Relaxed structures: amorphous Nb78Ta15Ti7 oxide

A learned potential made each cell by melting and quenching, and DFT then relaxed it at 0 K.

A cell of the glass, with its volume free (Nb22O69Ta4Ti2), relaxed in r2SCAN+rVV10:
97
Lattice="11.2169 0 0 0 11.2169 0 0 0 11.2169" pbc="T T T"
O 9.495 3.947 0.304
Nb 7.604 4.375 0.262
O 6.25 11.109 0.293
Nb 2.39 7.302 0.488
O 4.162 7.682 0.546
O 7.117 8.398 0.493
Ta 5.56 9.299 0.494
O 0.868 8.543 0.676
O 2.631 2.712 0.765
Nb 9.918 2.212 0.965
O 7.679 2.456 1.224
O 1.809 11.141 1.269
O 9.127 6.943 1.405
O 6.72 5.106 1.703
O 1.841 5.952 1.849
O 0.255 3.173 2.113
O 10.458 10.267 2.073
O 4.884 9.498 2.262
Nb 1.019 9.874 2.311
Nb 2.356 3.524 2.499
O 2.472 8.325 2.531
O 9.474 1.293 2.572
O 3.957 4.541 2.625
Ti 5.604 4.916 3.19
O 10.683 5.655 3.222
O 5.421 6.876 3.229
Nb 9.454 7.268 3.17
Ti 9.008 10.66 3.227
O 7.341 0.276 3.283
O 6.051 3.066 3.293
O 8.961 3.64 3.309
O 0.042 8.048 3.307
O 8.513 8.877 3.34
O 2.66 2.077 3.485
Nb 7.623 2.143 3.473
Nb 1.399 6.612 3.631
Ta 4.267 8.224 3.598
Nb 10.737 3.819 3.839
O 1.512 4.556 3.973
O 1.363 10.673 3.977
O 0.268 2.091 4.467
O 8.439 6.275 4.455
O 2.974 7.02 4.551
O 9.705 10.884 4.866
O 6.011 5.08 5.048
Nb 1.666 1.029 5.056
O 4.9 9.166 5.068
O 3.485 0.246 5.264
O 7.769 2.249 5.335
O 0.408 6.403 5.417
O 10.345 3.87 5.795
O 0.424 8.891 5.889
Nb 7.428 5.787 5.979
O 6.018 0.742 6.315
O 2.486 2.411 6.288
O 9.258 8.42 6.263
Nb 4.648 10.595 6.391
Nb 10.469 10.27 6.47
O 0.647 0.332 6.575
O 6.84 7.288 6.76
Nb 10.934 7.32 6.812
Ta 6.993 2.138 7.176
O 7.636 4.241 7.172
O 9.443 5.987 7.195
Ta 9.665 3.992 7.473
Nb 7.774 8.963 7.514
O 3.4 9.474 7.455
O 6.15 9.739 7.452
O 8.887 10.558 7.55
O 5.311 2.985 7.551
O 8.918 2.303 7.806
Nb 3.479 2.469 7.804
O 3.854 0.594 8.003
O 3.023 4.477 8.034
O 1.06 6.553 8.022
O 10.957 8.937 8.224
O 11.12 4.094 8.712
O 6.866 1.132 8.879
Nb 1.565 5.052 8.933
O 7.978 8.258 9.172
Nb 3.205 9.978 9.239
O 2.267 2.375 9.328
O 1.277 10.72 9.727
O 2.264 8.386 9.907
O 4.825 9.315 9.92
Nb 0.146 9.16 10.05
O 10.548 7.181 10.158
O 6.589 3.277 10.368
O 7.962 5.871 10.37
O 3.563 0.242 10.543
O 2.158 5.737 10.561
Nb 7.145 1.342 10.713
O 8.945 1.047 10.81
Nb 8.845 7.552 10.764
O 9.721 9.461 10.79
Nb 2.043 1.28 10.929
O 0.146 1.606 11.181

A cell of the glass, with its volume free (Nb22O69Ta4Ti2), relaxed in r2SCAN+rVV10:
97
Lattice="11.404 0 0 0 11.404 0 0 0 11.404" pbc="T T T"
Nb 3.713 0.908 0.11
O 1.006 6.951 0.064
O 2.053 9.36 0.506
O 10.436 9.838 0.616
O 7.484 4.445 0.663
O 8.437 1.619 0.927
O 9.7 6.464 0.863
Nb 0.727 10.581 0.864
O 2.127 0.684 0.997
O 7.254 10.264 1.036
Nb 9.08 11.27 1.009
O 4.578 2.113 1.177
O 4.618 10.998 1.235
O 9.959 3.646 1.415
Nb 7.747 6.509 1.539
O 3.321 6.981 1.591
O 10.846 0.714 1.667
O 5.947 6.48 2.098
O 8.035 8.184 2.332
Ti 4.933 0.897 2.734
Ti 4.491 7.233 2.948
O 0.802 10.331 2.915
O 9.024 10.813 2.871
O 8.416 5.507 3.004
O 6.439 0.152 3.224
Nb 9.417 3.931 3.181
O 5.631 8.802 3.203
Nb 7.212 9.732 3.168
Nb 10.958 0.6 3.64
O 3.101 8.495 3.622
O 7.632 3.066 3.699
O 3.622 0.011 3.818
O 10.042 2.123 3.91
O 4.49 2.311 3.911
O 10.978 4.659 3.923
Nb 2.346 10.039 4.059
O 1.283 1.254 4.261
O 4.123 6.081 4.364
Nb 2.955 2.04 4.935
O 7.72 9.652 5.024
O 10.415 11.041 5.169
O 2.664 3.778 5.317
O 8.049 1.017 5.522
Nb 7.703 2.857 5.545
O 9.013 4.234 5.51
O 1.174 5.942 5.625
Nb 10.79 5.094 5.826
Nb 2.978 5.794 5.82
O 1.972 9.836 5.803
O 10.063 6.896 5.855
Nb 8.787 10.718 6.126
O 6.161 3.438 6.489
O 3.333 1.271 6.598
O 3.156 7.529 6.632
O 11.266 3.578 6.838
O 9.572 9.347 7.182
O 3.505 5.049 7.517
Nb 10.181 7.63 7.605
O 0.603 8.229 7.624
O 8.258 2.607 7.655
Ta 2.384 8.934 7.667
O 4.134 10.064 7.721
O 7.903 11.237 7.785
O 10.434 0.522 7.947
O 10.49 5.579 7.861
O 8.195 7.223 7.973
O 5.612 1.337 8.082
O 1.782 10.883 8.111
Nb 4 0.417 8.225
Ta 6.449 3.096 8.419
O 1.085 2.56 8.703
O 5.172 7.053 8.705
Nb 11.012 3.861 8.812
Nb 0.68 0.762 8.892
Nb 8.789 0.995 8.94
O 6.514 4.997 8.898
Ta 4.463 5.265 9.096
Nb 6.94 7.316 9.271
O 4.738 3.402 9.41
O 2.662 8.334 9.43
O 10.245 7.591 9.641
O 2.915 1.123 9.686
O 6.811 9.189 9.691
O 10.141 2.327 9.777
O 0.635 4.906 9.914
O 7.488 2.355 9.967
O 9.555 4.7 10.177
O 4.941 11.264 10.165
O 8.757 11.293 10.413
O 3.46 5.883 10.525
O 0.411 0.074 10.558
Ta 10.747 6.259 10.785
O 7.344 6.854 11.022
Nb 5.825 9.896 11.144
Nb 2.757 7.556 11.292
Nb 8.654 3.331 11.357
O 4.71 8.516 11.378

A cell of the glass, with its volume free (Nb23O74Ta5Ti2), relaxed in r2SCAN+rVV10:
104
Lattice="11.2839 0 0 0 11.2839 0 0 0 11.2839" pbc="T T T"
Nb 10.037 10.751 0.107
O 5.49 0.558 0.299
O 10.492 1.298 0.264
Ta 5.318 8.717 0.302
O 0.917 10.676 0.545
O 1.91 5.453 0.614
O 9.412 6.949 0.628
Ta 2.884 3.783 0.68
Nb 0.193 6.257 0.65
O 3.664 9.693 0.719
O 8.151 4.66 0.753
Nb 2.611 11.247 0.805
O 4.522 4.839 1.004
O 6.423 7.296 1.004
O 0.872 2.89 1.411
O 3.286 1.898 1.452
Nb 7.991 6.378 1.57
O 9.715 9.85 1.634
O 6.89 2.277 1.677
O 6.163 9.746 1.782
Nb 6.395 0.294 2.054
O 9.641 3.097 2.504
O 0.038 6.345 2.488
Nb 7.846 3.466 2.619
O 2.939 3.992 2.67
O 6.625 5.067 2.721
O 2.442 0.065 2.903
Nb 4.706 4.943 2.874
O 8.089 0.32 2.961
Ti 0.091 2.545 3.024
O 5.041 0.736 3.134
O 8.929 6.049 3.193
O 10.893 0.783 3.323
Nb 3.45 2.095 3.458
Nb 9.581 10.546 3.503
O 4.014 6.524 3.583
O 11.279 9.443 3.688
O 8.454 8.989 3.831
O 4.894 3.327 3.893
O 1.722 2.393 4.179
Ta 1.563 10.233 4.21
O 11.237 4.126 4.293
Ta 10.581 5.935 4.265
O 7.601 3.176 4.487
O 2.693 8.801 4.469
O 0.944 6.84 4.777
O 6.594 7.067 4.876
Nb 2.775 6.861 5.044
O 3.788 1.289 5.26
O 2.622 4.905 5.353
O 9.816 7.319 5.446
Nb 7.908 8.047 5.402
O 9.267 10.962 5.368
O 9.086 5.074 5.625
O 1.162 10.873 5.891
Nb 1.222 3.844 6.115
Ta 7.959 3.71 6.31
O 6.442 0.9 6.541
O 0.338 2.102 6.469
O 7.278 9.63 6.454
O 0.089 5.202 6.678
O 3.405 7.192 6.724
Nb 4.564 0.822 6.85
O 8.75 2.107 6.81
O 4.583 10.159 6.763
Nb 8.377 0.235 6.894
O 6.332 4.018 7.207
Nb 9.688 6.288 7.347
O 8.111 7.206 7.281
Nb 0.599 0.56 7.523
O 2.654 0.846 7.737
O 2.094 3.546 7.738
O 10.858 7.865 7.728
O 10.082 0.075 7.802
O 4.485 2.428 8.033
O 8.809 4.555 7.974
Nb 5.985 9.69 7.952
O 5.423 7.959 8.169
O 1.159 10.114 8.605
O 7.645 10.815 8.579
O 4.264 5.238 8.71
Nb 3.797 7.007 8.698
O 5.197 0.024 8.82
Nb 5.606 3.85 9.016
O 2.014 7.385 8.982
Nb 2.743 2.26 9.115
O 0.677 1.662 9.174
Nb 0.43 8.567 9.183
O 9.892 6.191 9.354
O 6.708 2.267 9.575
O 9.567 2.97 9.814
O 6.957 4.884 9.778
Nb 8.94 4.683 10.011
O 10.186 9.549 10.008
Nb 6.636 0.508 10.12
O 6.194 9.501 10.173
O 4.107 3.235 10.349
O 2.856 0.807 10.443
O 1.71 3.405 10.415
O 4.307 7.509 10.491
Ti 11.207 2.721 10.752
O 0.59 7.817 11.07
O 8.163 0.061 11.203
O 10.685 4.62 11.198

A cell of the glass, with its volume free (Nb22O69Ta4Ti2), relaxed in r2SCAN+rVV10:
97
Lattice="11.1334 0 0 0 11.1334 0 0 0 11.1334" pbc="T T T"
O 4.885 2.869 0.101
Nb 3.952 10.608 0.15
Nb 11.016 0.436 0.334
Nb 10.973 3.799 0.323
O 9.844 5.429 0.32
O 4.145 8.87 0.62
O 9.287 3.086 0.725
O 6.909 1.045 0.92
Nb 6.203 8.361 0.918
O 8.129 8.612 0.949
O 6.841 3.91 1.054
O 10.698 9.996 1.249
O 4.337 0.637 1.49
O 0.379 1.913 1.542
O 1.031 4.76 1.465
Nb 5.568 2.303 1.654
O 6.009 6.857 1.98
O 10.548 7.067 2.105
Nb 8.462 3.728 2.341
Nb 9.568 8.582 2.268
O 5.998 9.626 2.336
Nb 1.059 6.132 2.836
O 1.648 7.975 3.006
O 9.223 0.742 3.107
O 4.509 3.036 3.061
O 8.162 5.436 3.063
O 7.251 2.599 3.169
O 10.106 3.348 3.205
O 2.924 5.625 3.334
O 1.104 0.297 3.457
O 8.232 8.074 3.537
Nb 0.483 2.065 3.557
Nb 6.705 6.444 3.749
O 3.259 10.011 3.68
O 5.889 0.59 3.814
O 10.477 9.337 3.816
Nb 5.063 10.009 3.927
O 1.986 3.067 3.983
Ta 1.284 9.572 3.953
Nb 7.825 0.79 4.195
O 5.466 5.198 4.236
Nb 3.636 4.224 4.257
O 0.359 5.456 4.3
O 5.513 8.086 4.353
O 7.983 10.18 4.945
O 10.888 1.746 5.286
O 9.92 7.163 5.371
O 7.303 6.965 5.56
Nb 8.665 8.498 5.616
O 1.292 9.213 5.72
O 8.143 1.761 5.778
O 9.181 4.433 5.784
O 5.256 10.058 5.892
O 3.594 4.449 6.121
O 3.633 7.836 6.057
Ti 10.58 5.653 6.163
Nb 9.679 2.735 6.362
Nb 5.569 7.857 6.387
O 1.08 6.636 6.623
O 0.352 3.894 6.796
O 4.559 1.524 6.943
O 5.371 6.191 7.115
Nb 2.129 8.001 7.118
O 7.31 8.718 7.094
O 9.826 9.145 7.114
O 2.954 10.133 7.467
Nb 4.796 11.053 7.517
O 9.917 5.921 7.851
Nb 3.892 5.135 7.972
O 1.473 1.288 8.069
O 9.941 2.374 8.128
O 5.155 8.774 8.147
O 3.044 6.704 8.424
Nb 0.8 3.108 8.473
O 1.059 9.027 8.505
O 6.489 11.052 8.503
O 2.477 3.902 8.584
Ta 1.878 10.827 8.91
Ta 6.859 8.975 9.042
Ta 10.117 9.091 8.964
O 8.472 7.784 9.122
O 5.108 4.592 9.251
O 3.846 0.095 9.42
O 8.507 10.152 9.504
O 7.162 2.322 9.645
O 11.077 4.54 9.615
O 11.048 10.777 9.592
Nb 9.495 6.061 9.679
O 7.798 5.102 9.771
O 10.667 7.625 10.043
Nb 7.47 0.615 10.326
O 0.501 2.275 10.321
Ti 6.504 3.934 10.292
O 6.21 7.657 10.287
O 6.105 10.175 10.706
O 1.994 10.839 10.976
O 9.268 0.773 11.065

A cell of the glass, with its volume free (Nb22O69Ta4Ti2), relaxed in r2SCAN+rVV10:
97
Lattice="11.3017 0 0 0 11.3017 0 0 0 11.3017" pbc="T T T"
O 10.667 3.657 0.152
O 0.254 0.948 0.294
O 6.693 3.461 0.392
Nb 8.649 8.37 0.423
O 3.928 9.794 0.379
O 3.467 4.944 0.607
O 6.792 9.124 0.718
O 1.153 9.669 0.725
O 4.826 6.973 0.777
Ti 5.389 4.926 1.005
Nb 3.04 2.943 1.136
Nb 5.116 8.742 1.325
O 2.668 1.071 1.458
O 0.236 6.097 1.508
O 8.422 6.946 1.468
O 9.191 9.863 1.565
O 5.631 0.78 1.683
Nb 1.178 11.202 1.707
Nb 11.113 4.516 1.945
O 8.305 1.294 2.006
Nb 6.544 2.209 1.953
O 4.705 3.352 2.018
O 1.561 3.523 2.084
O 6.533 5.203 2.377
O 9.263 4.589 2.549
O 10.918 0.322 2.861
Nb 8.868 11.102 2.964
O 4.847 9.061 3.134
Ta 8.093 5.924 3.226
O 1.754 10.492 3.414
O 6.757 7.382 3.571
O 7.315 10.162 3.595
O 6.703 2.673 3.809
O 9.402 7.35 3.876
O 0.132 4.728 4.011
Nb 6.247 8.827 4.537
O 9.957 10.14 4.513
O 8.419 0.934 4.684
Nb 0.499 11.012 4.738
O 5.014 1.179 4.931
O 0.458 1.507 5.01
O 8.013 5.313 5.061
Nb 6.941 1.683 5.413
Ta 9.739 8.398 5.363
O 7.894 8.703 5.725
O 0.445 9.077 5.661
O 4.932 9.88 5.689
O 2.307 0.08 5.813
Nb 0.336 4.884 5.778
O 10.713 6.813 6.119
O 5.517 7.513 6.052
Nb 4.17 0.249 6.269
O 1.368 3.433 6.254
O 1.779 6.038 6.25
O 7.386 3.15 6.448
Ti 1.392 1.661 6.779
O 2.857 8.384 6.793
O 10.068 4.318 6.869
Nb 8.293 4.798 6.881
Nb 1.127 7.713 6.865
O 0.073 0.197 7.028
O 5.995 0.761 7.137
O 8.467 0.351 7.356
O 3.237 1.758 7.368
Nb 4.67 8.441 7.38
O 9.711 9.074 7.441
O 8.13 6.649 7.461
O 6.471 9.272 7.972
O 4.109 10.359 7.968
Nb 8.101 8.366 8.219
Nb 10.027 11.128 8.308
O 4.972 3.307 8.388
O 1.131 2.391 8.601
O 0.589 7.59 8.613
Nb 6.986 0.147 8.75
O 7.628 4.397 8.703
O 4.418 7.412 8.969
Nb 3.191 2.805 9.149
O 2.935 4.799 9.203
O 10.088 1.442 9.299
O 8.416 10.274 9.417
O 2.34 9.411 9.532
O 11.123 10.102 9.548
O 7.155 1.786 9.583
Nb 6.288 3.552 9.689
O 2.891 0.882 9.819
Ta 3.733 10.591 9.892
O 5.642 10.897 9.945
O 8.031 7.741 9.963
Nb 3.565 6.166 10.315
Nb 0.743 8.642 10.327
Ta 0.105 2.321 10.392
O 5.534 5.242 10.406
O 4.349 2.727 10.699
O 1.911 3.03 10.799
O 2.105 7.149 10.763
O 10.425 8.033 11.117

A cell of the glass, with its volume free (Nb22O69Ta4Ti2), relaxed in r2SCAN+rVV10:
97
Lattice="11.1003 0 0 0 11.1003 0 0 0 11.1003" pbc="T T T"
Nb 9.218 2.076 0.008
Nb 7.577 9.958 0.341
O 10.284 0.539 0.386
O 2.157 5.912 0.373
Nb 2.296 1.683 0.499
O 6.958 6.147 0.73
O 3.697 2.737 0.971
O 7.849 3.588 1.053
O 10.403 5.966 1.1
O 2.943 0.006 1.318
O 6.444 8.82 1.349
Ta 5.436 7.242 1.381
O 4.264 5.497 1.631
O 0.914 2.03 1.77
O 3.627 8.002 1.788
Nb 2.234 9.464 1.794
O 8.462 10.498 1.87
O 9.141 1.897 2.015
O 0.499 10.104 2.135
Nb 10.149 0.242 2.376
Ti 2.639 6.202 2.433
O 1.123 7.464 2.436
O 1.39 4.811 2.739
Nb 10.786 6.296 2.926
Nb 8.305 3.534 2.995
O 10.037 4.26 3.237
O 6.09 7.171 3.274
O 9.164 7.167 3.366
Ti 0.745 2.916 3.473
O 7.429 5.016 3.587
O 2.687 9.726 3.697
O 10.761 1.376 3.908
O 9.573 10.301 4.022
O 2.266 2.226 4.074
O 3.155 6.584 4.115
O 7.703 2.382 4.338
Nb 7.522 6.877 4.382
O 5.076 2.553 4.623
O 0.398 6.237 4.778
O 0.296 3.552 5.337
O 7.34 8.492 5.447
O 3.029 4.406 5.538
Nb 2.705 9.9 5.519
Nb 10.239 11.087 5.536
Nb 3.387 2.65 5.584
O 6.584 0.163 5.732
O 9.03 5.911 5.728
O 4.566 9.21 5.686
O 0.917 10.706 5.659
Ta 6.431 2.032 5.858
Nb 2.594 6.376 5.928
O 3.355 0.504 6.018
O 6.572 6.055 5.981
Nb 10.846 5.043 6.171
O 2.075 8.217 6.24
O 9.556 1.584 6.406
Nb 6.158 9.506 6.552
O 7.364 3.603 6.752
O 9.678 9.82 6.81
O 4.092 6.308 6.943
O 4.853 2.246 7.024
O 1.227 5.629 7.123
Nb 7.758 5.446 7.199
O 2.403 2.371 7.367
O 9.61 4.315 7.581
O 7.266 1.477 7.9
Ta 8.919 2.48 7.95
O 5.715 8.122 7.897
O 5.023 10.789 7.87
O 8.602 7.184 7.984
O 2.416 10.332 8.031
Nb 3.381 1.018 8.148
O 7.492 9.95 8.164
Nb 9.092 8.876 8.4
Ta 4.744 6.78 8.763
O 11.027 8.718 8.794
O 6.569 5.619 8.868
O 2.953 7.616 8.889
Nb 1.74 8.967 9.129
Nb 6.178 0.425 9.212
O 9.88 1.567 9.205
O 3.842 5.051 9.329
O 11.061 5.82 9.448
O 4.739 1.541 9.543
O 8.143 3.403 9.635
O 2.252 1.025 9.832
O 8.736 9.014 10.349
O 5.909 10.123 10.418
O 4.972 7.245 10.597
O 7.63 0.772 10.676
O 1.868 3.569 10.652
Nb 7.054 4.655 10.692
O 5.467 3.93 10.854
Nb 0.417 5.065 10.915
O 1.847 9.186 10.952
O 10.422 3.462 11.092
Nb 3.52 4.517 11.057
